Relaxed point defects in Mg2RuSi2 (C2/m)

Each is one defect in a periodic cell, named by the atoms that it adds and removes. Nearby atoms may have rearranged, and its site needn't be the most stable one. Unless it was free, the lattice is the bulk crystal's, which may come from another functional.

One Mg vacancy (Mg19Ru10Si20), relaxed in r2SCAN:
49
Lattice="4.5594 0 -8.4552 14.4134 0 -8.4827 4.1918 -10.1057 -16.8968" pbc="T T T"
Si 20.438 -8.177 -28.573
Si 17.508 -8.082 -25.879
Ru 15.763 -8.112 -24.284
Mg 12.933 -8.091 -23.885
Mg 17.869 -6.058 -23.861
Si 16.898 -8.052 -22.192
Mg 14.905 -6.064 -22.091
Mg 9.965 -8.105 -22.041
Mg 12.872 -8.037 -20.202
Mg 17.733 -6.036 -20.213
Si 10.8 -6.089 -20.118
Si 15.727 -4.017 -20.132
Mg 9.795 -8.125 -18.484
Mg 14.789 -6.072 -18.46
Ru 6.971 -8.031 -17.961
Ru 11.942 -6.074 -18.028
Ru 16.869 -4.032 -18.042
Si 8.033 -6.038 -17.415
Si 12.96 -4.068 -17.429
Si 17.876 -2.024 -17.438
Si 10.22 -6.078 -16.411
Si 15.147 -4.028 -16.425
Si 5.274 -8.071 -16.345
Ru 6.299 -6.047 -15.799
Ru 11.226 -4.059 -15.813
Ru 16.131 -1.994 -15.842
Mg 8.383 -4.048 -15.392
Mg 13.301 -2.014 -15.443
Si 7.41 -6.065 -13.709
Si 12.337 -4.04 -13.722
Mg 15.34 0 -13.668
Mg 5.419 -4.042 -13.622
Mg 10.332 -2.001 -13.6
Mg 13.24 -2.069 -11.761
Mg 8.247 -4.07 -11.744
Si 11.36 0 -11.673
Si 6.392 -1.929 -11.648
Mg 5.302 -4.034 -9.991
Mg 10.162 -1.98 -10.042
Mg 15.174 0 -9.982
Ru 12.319 0 -9.558
Ru 7.338 -2.075 -9.519
Si 8.302 0 -9.153
Si 10.517 0 -7.999
Si 5.642 -2.035 -7.904
Ru 6.669 0 -7.362
Mg 3.836 0 -6.941
Si 2.852 -2.054 -5.268
Si 7.821 0 -5.293
